Relaxed point defects in Cs2Cu3Ag3Si6Ge8S24 (R3)

Each is one defect in a periodic cell, named by the atoms that it adds and removes. Nearby atoms may have rearranged, and its site needn't be the most stable one. Unless it was free, the lattice is the bulk crystal's, which may come from another functional.

One Ge vacancy (Ag6Cs4Cu6Ge15S48Si12, net moment 2 μB), relaxed in r2SCAN+rVV10:
91
Lattice="7.0691 -4.0813 11.5363 -7.0691 -4.0813 11.5363 0 -16.3253 11.5363" pbc="T T T"
S 0.058 -2.002 3.415
Cu -1.693 -3.042 4.293
Si 1.67 -3.012 4.315
Cs -0.001 -8.162 5.803
S 1.515 -2.744 6.446
S -1.779 -2.971 6.619
Ge 0.026 -4.538 7.016
Si -3.491 -4.117 7.191
Ag 3.521 -4.045 7.211
S 0.084 -10.144 9.215
S -1.76 -7.245 9.215
S 1.672 -7.098 9.215
S -3.69 -4.067 9.323
S 0.129 -3.954 9.382
S 3.624 -4.184 9.727
Si 1.727 -11.185 10.122
Cu 3.528 -8.172 10.093
Si -3.483 -8.148 10.122
Si 1.752 -5.154 10.122
Cu -1.757 -5.101 10.093
Ge -0.001 -8.162 10.606
Cs -0.001 -16.325 11.641
S 1.54 -10.909 12.239
S -3.151 -8.124 12.239
S 1.607 -5.454 12.239
S -1.762 -11.122 12.411
S 3.442 -8.207 12.411
S -1.684 -5.158 12.411
Ge 0.028 -12.705 12.801
Ge -3.95 -5.916 12.801
Ge 3.918 -5.866 12.801
Si -3.472 -12.277 12.963
Ag 3.554 -12.223 12.986
Si 5.297 -9.111 12.963
Cs -0.001 -8.162 14.416
S -1.765 -15.375 14.952
S 1.703 -15.272 14.951
S -3.69 -12.219 15.101
S 5.357 -9.328 15.101
S 0.145 -12.136 15.156
S -3.516 -6.302 15.156
S 3.367 -6.049 15.156
S 3.635 -12.334 15.499
S -5.432 -9.225 15.499
Ge 3.1 -10.005 15.741
Ge -3.148 -9.927 15.741
Cu 3.479 -16.268 15.829
Cu -1.791 -13.339 15.829
Si -3.446 -16.266 15.852
Si 1.772 -13.371 15.851
S -0.283 -10.081 17.805
S 1.801 -7.447 17.805
S -1.522 -6.959 17.805
S -3.136 -16.266 17.983
S 1.617 -13.64 17.982
S -3.701 -10.536 17.998
S 3.904 -10.179 17.997
S 3.462 -16.379 18.155
S -1.686 -13.299 18.155
Ge -3.945 -14.079 18.552
Ge 3.916 -14.032 18.552
Ag -5.266 -17.353 18.747
Si 5.31 -17.288 18.728
Ag 1.741 -11.252 18.747
Si -1.822 -11.244 18.728
Ge -0.001 -8.162 19.242
Cs -0.001 -16.325 19.961
S 5.366 -17.486 20.859
S -3.492 -14.461 20.918
S 3.358 -14.234 20.918
S -1.68 -11.096 20.859
S -5.438 -17.373 21.263
S 1.809 -11.093 21.263
Ge 3.122 -18.152 21.506
Ge -3.146 -18.116 21.506
Ge 0.02 -12.706 21.506
Cu 5.294 -15.295 21.629
S -0.302 -18.244 23.575
S 1.811 -15.626 23.575
S -1.513 -15.105 23.574
S -3.706 -18.706 23.765
S 3.913 -18.343 23.765
S -0.211 -11.925 23.765
Si -1.829 -19.424 24.499
Ag 1.737 -19.378 24.522
Ag 1.773 -13.292 24.522
Ge -0.001 -16.325 25.006
S -1.67 -19.264 26.637
S 1.794 -19.253 27.035
Ge 0.044 -20.88 27.277
S -0.207 -20.097 29.534
